Relaxed structures from a DFT study of interstitial H near the interface of amorphous HfO2 on amorphous InGaZnO4

They can include metastable forms and reference structures, such as a clean host or a free molecule. Learned potentials proposed many of the starting structures, and made any amorphous part.

A periodic cell (Ga20HHf40In20O160Zn20, charge -1), relaxed in r2SCAN:
261
Lattice="11 0 0 0 11 0 0 0 26.3517" pbc="T T T"
O 6.037 8.419 0.109
In 1.686 9.448 0.167
O 5.276 0.124 0.445
O 5.012 4.094 0.573
O 3.392 8.459 0.65
Ga 0.808 4.352 0.696
H 4.427 6.293 0.796
Zn 5.198 2.115 0.925
In 9.558 2.075 0.915
O 10.379 5.649 0.953
O 0.213 8.017 1.088
O 7.633 9.784 1.551
O 7.229 5.59 1.687
Zn 7.004 7.637 1.666
In 4.804 9.666 1.813
O 0.75 10.353 1.839
In 1.897 1.087 1.944
O 0.689 2.848 1.947
O 1.871 5.394 1.909
In 9.712 9.595 1.88
Zn 7.225 0.626 2.016
O 3.646 2.167 2.259
O 6.626 2.456 2.345
Ga 8.978 5.563 2.343
In 3.617 6.776 2.336
Zn 5.938 4.286 2.392
Ga 0.632 6.768 2.404
O 8.833 7.537 2.393
O 9.259 0.81 2.614
O 9.208 3.694 2.684
Zn 2.994 3.877 2.806
O 5.39 7.913 2.86
O 3.185 10.477 2.897
O 1.927 7.844 3.151
O 5.848 10.926 3.41
O 4.534 4.957 3.482
Ga 1.558 9.648 3.591
O 10.495 5.953 3.663
Zn 4.23 0.987 3.76
Zn 7.974 2.616 3.799
In 0.117 3.86 3.789
O 10.414 9.355 3.954
O 1.209 0.674 4.111
O 2.029 4.053 4.522
In 10.175 0.466 4.598
O 7.749 6.021 4.571
In 9.184 7.667 4.56
In 5.854 7.207 4.759
Ga 6.841 10.414 4.839
O 3.699 6.869 4.926
O 7.337 8.697 5.029
O 8.174 0.695 5.239
O 10.256 2.668 5.229
O 6.838 3.209 5.244
O 3.726 1.765 5.45
In 3.68 4.829 5.517
O 2.053 9.463 5.454
Ga 7.291 4.836 5.901
In 2.007 0.657 6.102
Zn 5.402 2.186 6.147
Ga 3.016 8.044 6.115
O 5.973 0.112 6.339
O 5.665 5.651 6.311
O 9.949 7.565 6.517
O 10.957 10.79 6.512
O 4.763 8.498 6.726
Zn 0.419 8.85 6.778
Ga 10.642 3.095 6.968
Ga 7.733 1.019 7.074
O 8.344 4.938 7.432
O 1.857 7.466 7.411
O 0.089 4.807 7.452
Ga 4.877 10.17 7.481
O 0.997 1.958 7.643
O 3.315 4.522 7.556
Ga 9.77 6.133 7.608
Zn 5.558 6.992 7.73
O 3.139 10.752 7.721
O 6.441 2.228 7.79
O 9.187 2.207 7.774
Zn 1.774 5.638 8.066
O 8.443 10.644 8.096
In 10.391 0.427 8.448
O 7.197 7.296 8.697
In 7.797 3.483 8.937
O 0.594 9.565 8.852
O 5.73 10.411 9.072
Zn 2.025 2.292 9.189
Ga 4.21 4.546 9.252
O 4.513 6.457 9.258
In 7.558 9.217 9.265
Ga 2.377 10.017 9.26
O 10.253 6.709 9.351
Zn 5.512 1.401 9.466
O 3.929 2.696 9.57
O 6.098 4.492 10.012
O 3.631 8.914 10.01
O 2.404 5.402 10.105
Ga 10.895 8.363 10.086
O 2.161 0.48 10.307
O 7.186 1.979 10.32
O 10.104 0.95 10.424
Ga 3.149 7.148 10.534
O 9.036 3.982 10.592
In 6.329 6.606 10.555
O 9.269 9.065 10.617
Ga 9.636 5.708 10.787
O 1.331 2.77 10.967
O 1.388 7.906 11.083
O 6.489 8.78 11.104
Ga 4.919 9.85 11.1
O 5.061 0.679 11.325
In 8.326 0.653 11.376
Zn 0.655 0.603 11.572
In 3.392 1.85 11.589
Ga 1.705 4.429 11.637
O 8.18 6.441 11.625
Zn 6.765 3.334 11.723
O 0.009 5.239 11.911
O 4.538 6.753 11.877
O 3.481 3.925 12.165
In 9.887 3.229 12.437
In 8.569 8.447 12.556
O 0.281 9.945 12.573
O 4.226 9.418 12.782
O 7.945 2.167 12.908
Ga 4.459 5.239 12.886
Ga 1.052 8.318 12.969
O 8.073 10.5 13.038
O 6.182 4.533 13.136
O 10.774 1.543 13.197
O 2.64 1.005 13.33
O 10.381 7.485 13.37
O 2.01 6.686 13.456
Zn 5.51 8.257 13.491
O 1.155 3.91 13.588
Zn 7.765 5.787 13.702
O 7.206 7.617 13.845
O 9.389 4.599 13.976
Zn 10.273 10.71 13.966
Hf 0.218 5.721 14.136
Zn 3.273 10.31 14.157
Hf 1.421 2.117 14.46
Hf 7.427 0.967 14.63
O 4.26 5.522 14.716
O 1.841 8.848 14.745
O 5.656 2.258 15.044
Hf 2.981 7.127 15.281
O 4.697 8.215 15.324
Hf 5.672 4.235 15.383
O 8.976 10.883 15.401
O 0.674 0.315 15.526
O 8.429 2.354 15.728
O 7.346 5.194 15.654
O 6.084 10.823 15.708
O 2.877 2.633 15.82
O 1.644 5.64 15.841
O 0.083 2.802 15.912
O 10.194 6.016 15.912
O 3.348 10.726 16.058
Hf 9.188 4.265 16.19
Hf 4.508 1.27 16.494
Hf 10.01 1.165 16.587
Hf 1.292 9.723 16.718
Hf 5.821 9.044 16.781
O 7.501 8.056 16.922
O 2.388 7.843 17.144
O 10.793 8.255 17.131
O 5.372 4.279 17.315
Hf 1.76 3.363 17.458
Hf 0.593 6.407 17.467
O 10.876 4.338 17.643
O 10.459 10.595 17.833
O 8.3 4.633 17.948
O 5.074 7.4 17.909
O 5.822 1.45 18.002
Hf 6.741 6.114 18.149
Hf 9.03 8.754 18.138
O 3.452 2.284 18.233
O 9.323 1.999 18.292
O 2.243 10.242 18.347
O 5.092 9.908 18.538
O 1.013 1.946 18.583
O 2.097 5.144 18.559
O 7.942 10.405 18.557
Hf 3.529 8.488 19.032
Hf 5.199 3.213 19.114
O 8.101 7.186 19.191
Hf 9.817 3.819 19.306
O 10.582 6.108 19.329
Hf 9.633 0.44 19.638
Hf 6.289 0.255 19.737
Hf 2.522 0.837 19.652
O 5.852 5.279 19.697
O 1.648 7.758 19.699
O 9.969 8.852 19.975
O 6.853 2.503 20.061
O 4.532 1.283 20.33
Hf 1.383 5.764 20.404
O 8.63 4.816 20.543
O 0.469 0.153 20.588
O 2.958 9.933 20.633
O 9.664 2.22 20.739
O 4.114 3.856 20.726
O 0.424 4.022 20.708
O 4.24 7.572 20.659
O 8.086 0.146 20.925
Hf 9.244 6.739 20.934
Hf 0.76 9.106 21.073
O 2.225 1.998 21.328
O 5.933 9.934 21.438
Hf 4.675 5.711 21.58
Hf 7.512 3.525 21.673
O 0.17 6.985 21.776
Hf 0.341 2.24 21.87
O 7.826 7.827 21.852
O 2.549 5.888 22.037
Hf 4.092 2.353 22.245
O 6.503 5.189 22.294
Hf 4.131 9.272 22.298
Hf 7.788 9.775 22.418
O 10.084 9.493 22.533
O 2.079 8.635 22.616
O 6.169 2.313 22.671
O 4.005 0.295 22.838
O 8.937 5.697 22.871
O 5.061 7.426 23.105
O 8.697 2.884 23.168
O 4.234 4.259 23.168
O 0.575 0.804 23.419
O 0.325 3.398 23.511
Hf 1.55 6.906 23.514
Hf 7.201 6.702 23.595
O 8.566 0.118 23.931
O 3.066 2.217 24.153
O 7.357 8.674 24.155
Hf 9.578 4.409 24.323
Hf 10.392 10.38 24.317
O 6.203 0.031 24.381
Hf 7.26 1.87 24.444
O 3.967 9.359 24.49
O 0.074 5.986 24.621
Hf 4.213 0.451 24.853
O 2.962 6.3 24.852
O 0.608 8.596 24.858
Hf 1.124 2.074 24.983
O 5.763 5.899 24.983
Hf 3.995 4.103 25.131
O 5.315 2.313 25.189
O 8.47 6.288 25.289
Hf 4.521 7.556 25.301
O 7.976 3.607 25.419
Hf 7.28 9.977 25.794
O 10.801 0.753 25.901
O 10.595 3.353 25.93
Hf 10.142 7.269 25.867
O 9.307 9.243 25.898
O 2.167 3.695 25.964
O 2.428 0.5 26.09
O 7.891 1.035 26.338
Zn 6.853 4.922 26.255

A periodic cell (Ga20HHf40In20O160Zn20, charge -1), relaxed in r2SCAN:
261
Lattice="11 0 0 0 11 0 0 0 26.3517" pbc="T T T"
O 7.871 1.051 0.015
O 6.052 8.396 0.081
In 1.724 9.349 0.231
O 5.177 0.095 0.416
O 4.354 5.735 0.605
Ga 0.9 4.383 0.698
O 3.426 8.278 0.669
In 9.524 2.213 0.875
H 5.247 5.578 0.949
O 10.368 5.647 0.899
Zn 5.259 2.05 0.979
O 0.191 8.021 1.078
O 7.617 9.8 1.506
Zn 7 7.63 1.645
O 7.123 5.478 1.666
In 4.812 9.615 1.81
O 0.733 10.356 1.797
In 1.871 1.09 1.929
O 1.85 5.444 1.943
In 9.697 9.634 1.851
O 0.755 2.898 1.961
Zn 7.285 0.629 2.067
O 3.671 2.175 2.159
O 6.665 2.459 2.288
Ga 8.951 5.561 2.287
O 8.805 7.506 2.294
Ga 0.584 6.788 2.409
In 3.552 6.716 2.486
O 9.274 0.867 2.6
O 9.212 3.702 2.621
O 5.363 7.819 2.798
O 3.17 10.466 2.82
Zn 2.97 3.801 2.875
Zn 6.226 4.198 2.987
O 1.868 7.879 3.143
O 4.515 4.909 3.425
O 5.835 10.904 3.361
O 10.442 5.968 3.639
Ga 1.541 9.674 3.593
Zn 4.211 0.96 3.714
In 0.106 3.89 3.792
Zn 8.176 2.49 3.869
O 10.371 9.355 3.904
O 1.209 0.665 4.076
O 2.007 4.076 4.543
O 7.694 6.04 4.479
In 9.168 7.662 4.536
In 10.183 0.43 4.615
In 5.83 7.283 4.79
Ga 6.829 10.453 4.824
O 3.67 6.851 4.87
O 6.749 3.356 4.964
O 7.346 8.739 4.95
O 8.151 0.765 5.196
O 10.181 2.679 5.186
O 3.714 1.776 5.37
O 2.067 9.478 5.428
In 3.696 4.8 5.549
Ga 7.286 4.873 5.861
In 2.015 0.669 6.102
Zn 5.393 2.238 6.067
Ga 2.996 8.036 6.084
O 5.956 0.139 6.307
O 5.664 5.686 6.293
O 9.933 7.58 6.49
O 10.964 10.79 6.503
O 4.771 8.491 6.659
Zn 0.409 8.851 6.805
Ga 10.624 3.105 6.944
Ga 7.728 1.031 7.078
O 0.086 4.82 7.404
O 8.346 4.94 7.369
O 1.851 7.47 7.388
Ga 4.877 10.165 7.449
O 0.989 1.974 7.62
O 3.304 4.533 7.584
Ga 9.77 6.145 7.587
O 6.452 2.305 7.678
Zn 5.556 7.002 7.743
O 3.143 10.746 7.706
O 9.183 2.216 7.763
O 8.457 10.635 8.04
Zn 1.759 5.642 8.07
In 10.387 0.447 8.462
O 7.209 7.302 8.691
O 0.594 9.572 8.849
In 7.783 3.524 8.911
O 5.74 10.426 9.033
Zn 2.016 2.303 9.18
Ga 4.199 4.553 9.275
O 4.514 6.475 9.271
O 10.277 6.699 9.336
In 7.575 9.228 9.26
Ga 2.383 10.022 9.253
Zn 5.491 1.407 9.415
O 3.928 2.684 9.56
O 6.082 4.505 10.038
O 3.641 8.923 10.01
O 2.414 5.403 10.126
Ga 10.908 8.356 10.08
O 2.16 0.482 10.305
O 7.154 2.005 10.257
O 10.056 0.972 10.447
Ga 3.158 7.157 10.547
O 9.037 3.99 10.566
In 6.342 6.616 10.553
O 9.283 9.05 10.625
Ga 9.65 5.708 10.778
O 1.331 2.759 10.977
O 1.4 7.907 11.09
O 6.495 8.787 11.111
Ga 4.922 9.854 11.098
In 8.222 0.612 11.32
O 5.098 0.677 11.321
Zn 0.63 0.62 11.55
In 3.408 1.831 11.574
Ga 1.717 4.416 11.644
O 8.194 6.431 11.636
Zn 6.727 3.331 11.697
O 0.009 5.22 11.921
O 4.554 6.759 11.904
O 3.51 3.91 12.15
In 9.844 3.196 12.391
In 8.573 8.438 12.555
O 0.325 9.973 12.589
O 4.225 9.417 12.779
O 7.905 2.147 12.879
Ga 4.475 5.224 12.882
Ga 1.06 8.33 12.966
O 8.128 10.505 13.058
O 10.78 1.569 13.23
O 6.198 4.52 13.166
O 2.681 1.024 13.349
O 10.398 7.489 13.379
Zn 5.506 8.217 13.442
O 2.016 6.695 13.463
O 1.216 3.932 13.603
Zn 7.783 5.783 13.688
O 7.21 7.611 13.855
Zn 10.218 10.724 13.909
O 9.398 4.575 13.981
Hf 0.226 5.714 14.114
Zn 3.281 10.315 14.146
Hf 1.436 2.129 14.442
Hf 7.442 0.971 14.617
O 4.263 5.503 14.721
O 1.857 8.849 14.758
O 5.673 2.256 15.061
Hf 2.994 7.116 15.267
O 4.713 8.199 15.307
Hf 5.693 4.236 15.374
O 8.982 10.882 15.415
O 0.695 0.323 15.537
O 8.455 2.359 15.713
O 7.359 5.211 15.688
O 6.102 10.827 15.712
O 2.894 2.611 15.842
O 1.661 5.634 15.846
O 0.116 2.806 15.934
O 10.21 6.012 15.91
O 3.376 10.712 16.061
Hf 9.204 4.264 16.183
Hf 4.527 1.262 16.496
Hf 10.032 1.157 16.566
Hf 5.838 9.037 16.739
Hf 1.314 9.729 16.69
O 7.518 8.044 16.92
O 2.409 7.838 17.144
O 10.81 8.256 17.127
O 5.396 4.285 17.32
Hf 0.608 6.407 17.441
Hf 1.772 3.355 17.454
O 10.893 4.34 17.658
O 10.478 10.596 17.831
O 5.093 7.399 17.896
O 5.856 1.464 18.016
O 8.32 4.612 17.965
Hf 6.761 6.108 18.108
Hf 9.047 8.75 18.124
O 9.34 1.987 18.293
O 3.478 2.278 18.251
O 2.26 10.247 18.338
O 5.109 9.911 18.507
O 1.037 1.962 18.625
O 2.122 5.14 18.56
O 7.963 10.397 18.555
Hf 3.547 8.492 18.982
Hf 5.227 3.217 19.112
O 8.128 7.175 19.182
Hf 9.827 3.792 19.299
O 10.599 6.121 19.327
Hf 9.663 0.43 19.623
Hf 2.559 0.836 19.64
Hf 6.311 0.241 19.716
O 5.861 5.295 19.683
O 1.673 7.764 19.692
O 9.98 8.888 19.977
O 6.851 2.507 20.13
O 4.564 1.263 20.35
Hf 1.392 5.756 20.373
O 0.507 0.162 20.596
O 8.652 4.793 20.561
O 4.276 7.596 20.64
O 2.993 9.92 20.603
O 4.163 3.833 20.743
O 0.439 4.02 20.715
O 9.693 2.204 20.751
O 8.102 0.173 20.907
Hf 9.269 6.717 20.907
Hf 0.801 9.114 21.032
O 2.274 1.988 21.343
O 5.98 9.922 21.424
Hf 4.686 5.72 21.535
Hf 7.52 3.541 21.705
Hf 0.389 2.215 21.844
O 0.177 7.017 21.766
O 7.881 7.825 21.849
O 2.566 5.934 21.989
Hf 4.184 9.229 22.224
Hf 4.13 2.312 22.259
O 6.505 5.207 22.286
Hf 7.9 9.786 22.377
O 2.091 8.676 22.597
O 10.069 9.553 22.551
O 4.012 0.228 22.814
O 6.152 2.413 22.834
O 8.955 5.686 22.884
O 4.154 4.281 23.148
O 5.083 7.38 23.09
O 8.7 2.908 23.221
O 0.628 0.82 23.433
O 0.412 3.398 23.484
Hf 7.22 6.738 23.546
Hf 1.551 6.956 23.459
O 8.515 0.126 23.972
O 7.237 8.77 24.093
O 3.286 2.159 24.256
Hf 9.737 4.401 24.287
Hf 10.397 10.43 24.355
O 6.119 0.302 24.514
O 3.966 9.282 24.486
Hf 7.299 1.992 24.555
O 0.09 6.034 24.592
Hf 4.122 0.271 24.846
O 2.974 6.313 24.756
O 5.833 5.818 24.944
O 0.613 8.639 24.864
Hf 1.209 2.074 25
Hf 4.041 4.292 25.078
O 8.437 6.375 25.282
Hf 4.557 7.482 25.306
O 8.296 3.58 25.585
O 5.577 3.029 25.657
Hf 7.257 10.038 25.767
O 10.765 0.848 25.875
O 10.777 3.387 25.901
Hf 10.139 7.298 25.855
O 9.285 9.269 25.863
O 2.291 3.713 25.975
O 2.369 0.421 26.058
Zn 7.117 4.964 26.164

A periodic cell (Ga20HHf40In20O160Zn20, charge -1), relaxed in r2SCAN:
261
Lattice="11 0 0 0 11 0 0 0 26.3517" pbc="T T T"
O 6.214 8.362 0.047
O 7.966 1.017 0.063
O 4.537 5.674 0.32
O 5.168 0.15 0.488
O 0.948 7.596 0.746
O 3.658 8.287 0.652
In 9.64 2.171 0.821
Ga 1.043 4.33 0.754
O 10.521 5.444 0.798
Zn 5.316 2.043 1.12
Zn 7.228 7.588 1.596
O 7.631 9.784 1.552
O 0.846 2.587 1.714
H 1.207 7.401 1.675
O 9.223 7.502 1.732
O 7.485 5.524 1.807
In 4.984 9.589 1.806
In 9.759 9.663 1.806
O 0.894 10.063 1.775
In 2.049 0.873 1.858
In 3.75 6.559 1.998
Zn 7.393 0.679 2.075
O 2.078 5.111 2.146
Ga 9.376 5.482 2.259
O 3.759 2.055 2.449
O 6.769 2.518 2.358
O 9.435 0.731 2.564
O 9.442 3.566 2.612
O 5.447 7.77 2.758
O 3.204 10.314 2.903
Zn 6.357 4.334 2.972
Zn 3.302 3.789 3.08
O 2.057 7.528 3.071
O 4.666 5.163 3.407
Ga 1.622 9.287 3.439
O 5.907 10.9 3.352
In 0.288 3.041 3.672
O 10.563 5.954 3.778
Zn 4.231 0.74 3.894
Ga 1.449 5.923 3.904
O 10.469 9.236 3.853
Zn 8.242 2.625 3.995
O 1.13 1.026 4.155
O 1.842 4.093 4.51
In 10.177 0.242 4.598
O 7.773 6.049 4.587
In 9.343 7.539 4.551
O 7.539 8.668 4.582
In 5.935 7.253 4.676
Ga 6.968 10.364 4.72
O 6.769 3.427 4.991
O 8.2 0.749 5.13
O 10.004 2.726 5.227
O 1.889 9.357 5.298
O 2.609 6.343 5.405
O 3.998 0.826 5.802
Ga 7.177 4.934 5.931
In 3.597 4.531 5.958
In 1.882 0.486 6.135
Zn 5.162 2.525 6.102
O 5.559 5.879 6.235
Ga 2.742 7.986 6.213
O 4.557 8.455 6.415
O 6.337 10.627 6.392
O 10.848 10.756 6.538
O 9.84 7.568 6.587
Ga 10.524 3.179 6.926
Ga 7.669 0.911 7.014
Zn 0.196 8.878 7.038
Ga 4.652 10.311 7.11
O 0.91 1.999 7.531
O 10.953 4.866 7.536
O 8.186 4.956 7.471
O 6.407 2.179 7.578
Ga 9.601 6.152 7.697
Zn 5.293 7.109 7.749
O 1.728 7.721 7.738
O 2.858 10.45 7.704
O 9.136 2.233 7.761
O 2.929 4.491 8.035
O 8.444 10.736 8.227
Zn 1.564 5.861 8.311
In 10.357 0.605 8.557
O 7.022 7.367 8.609
Zn 2.084 2.812 8.807
O 5.456 10.383 8.814
In 7.697 3.401 8.896
O 0.323 9.684 8.947
In 7.298 9.312 9.139
Zn 5.468 1.263 9.337
O 4.433 6.368 9.338
Ga 2.204 9.844 9.318
O 3.986 2.55 9.403
O 10.087 6.793 9.425
Ga 4.219 4.454 9.562
O 3.573 8.841 10.036
O 6.113 4.464 10.052
O 7.104 1.874 10.247
Ga 10.654 8.483 10.192
O 2.054 5.721 10.273
O 2.039 0.26 10.444
O 8.899 3.994 10.54
In 6.292 6.654 10.511
O 9.979 1.142 10.567
O 1.423 2.841 10.679
Ga 3.077 7.189 10.677
O 9.017 9.209 10.671
Ga 9.54 5.69 10.821
O 6.351 8.836 11.024
O 1.236 8.165 11.095
Ga 4.764 9.835 11.125
In 8.175 0.487 11.342
O 5.002 0.633 11.268
In 3.26 1.759 11.331
Zn 0.534 0.522 11.578
O 3.651 4.059 11.612
Ga 1.653 4.431 11.556
O 8.101 6.476 11.635
Zn 6.696 3.251 11.678
O 10.878 5.078 11.921
O 4.552 6.789 11.938
In 9.745 3.115 12.31
In 8.527 8.488 12.641
O 10.973 9.926 12.605
Ga 4.463 5.18 12.804
O 4.12 9.38 12.806
O 7.892 2.106 12.862
Ga 0.943 8.378 12.978
O 6.155 4.458 13.134
O 7.877 10.491 13.109
O 10.881 1.64 13.191
O 2.73 1.11 13.273
O 10.322 7.414 13.323
O 1.937 6.747 13.376
Zn 5.45 8.203 13.436
O 1.462 3.992 13.459
Zn 7.732 5.755 13.65
O 9.387 4.531 13.947
O 7.152 7.592 13.86
Hf 0.199 5.68 14.053
Zn 3.267 10.396 14.136
Zn 10.337 10.84 14.069
Hf 1.529 2.218 14.398
Hf 7.434 0.962 14.642
O 4.181 5.469 14.618
O 1.791 8.9 14.698
O 5.695 2.265 15.089
Hf 2.941 7.146 15.181
O 4.685 8.167 15.303
Hf 5.623 4.244 15.373
O 9.008 10.926 15.437
O 0.737 0.366 15.51
O 7.319 5.191 15.615
O 8.5 2.376 15.71
O 6.101 10.832 15.735
O 2.967 2.663 15.824
O 1.642 5.648 15.767
O 10.203 6.024 15.848
O 0.182 2.859 15.857
O 3.372 10.741 16.038
Hf 9.167 4.298 16.14
Hf 4.559 1.264 16.528
Hf 10.085 1.233 16.581
Hf 5.822 9.026 16.729
Hf 1.314 9.751 16.7
O 7.514 8.066 16.909
O 2.388 7.855 17.072
O 10.801 8.271 17.094
O 5.39 4.311 17.319
Hf 1.8 3.381 17.432
Hf 0.603 6.418 17.389
O 10.891 4.346 17.612
O 10.516 10.629 17.795
O 8.309 4.647 17.925
O 5.092 7.42 17.905
O 5.899 1.496 18.027
Hf 6.768 6.132 18.129
Hf 9.056 8.78 18.112
O 9.356 2 18.305
O 3.502 2.295 18.252
O 2.286 10.257 18.33
O 1.051 1.96 18.549
O 2.132 5.171 18.5
O 5.128 9.945 18.483
O 7.995 10.43 18.559
Hf 3.576 8.511 18.996
Hf 5.263 3.233 19.131
O 8.154 7.203 19.168
Hf 9.849 3.805 19.274
O 10.623 6.146 19.279
Hf 9.705 0.434 19.633
Hf 2.588 0.851 19.645
Hf 6.352 0.26 19.735
O 5.862 5.326 19.678
O 1.71 7.79 19.664
O 10.024 8.966 19.929
O 6.877 2.523 20.169
O 4.598 1.282 20.347
Hf 1.432 5.79 20.339
O 8.656 4.791 20.507
O 0.565 0.195 20.567
O 0.476 4.04 20.649
O 3.047 9.95 20.594
O 4.309 7.62 20.651
O 9.715 2.236 20.772
O 4.2 3.847 20.756
O 8.15 0.196 20.916
Hf 9.311 6.692 20.875
Hf 0.831 9.141 21.023
O 2.319 2.011 21.338
O 6.04 9.924 21.421
Hf 4.731 5.727 21.561
O 0.21 7.037 21.709
Hf 0.433 2.271 21.848
Hf 7.615 3.529 21.751
O 7.967 7.834 21.817
O 2.596 5.934 21.953
O 6.58 5.207 22.241
Hf 4.222 9.24 22.235
Hf 4.182 2.337 22.272
Hf 7.973 9.784 22.372
O 10.141 9.586 22.493
O 2.137 8.688 22.57
O 4.115 0.232 22.819
O 9.041 5.635 22.821
O 6.212 2.411 22.878
O 5.181 7.423 23.088
O 4.231 4.3 23.171
O 8.738 2.928 23.33
O 0.674 0.834 23.409
Hf 1.564 6.96 23.449
O 0.481 3.43 23.465
Hf 7.377 6.702 23.52
O 8.591 0.085 24.006
O 7.423 8.723 24.104
O 3.311 2.131 24.234
Hf 10.484 10.418 24.334
Hf 9.764 4.458 24.407
O 3.975 9.303 24.542
O 6.219 0.245 24.569
Hf 7.328 2.018 24.63
O 0.139 6.049 24.598
O 3.039 6.405 24.666
O 6.04 5.793 24.837
O 0.643 8.649 24.791
Hf 4.231 0.305 24.853
Hf 1.261 2.087 24.965
Hf 4.14 4.296 25.137
O 8.602 6.274 25.249
Hf 4.716 7.408 25.243
O 5.57 2.892 25.694
O 8.29 3.59 25.704
O 10.849 3.335 25.843
Hf 7.399 9.993 25.765
O 10.874 0.783 25.867
O 2.372 3.72 25.962
Hf 10.252 7.249 26.036
O 9.438 9.275 25.957
O 2.469 0.394 26.085
Zn 7.143 5.069 26.295
In 1.975 9.281 26.322
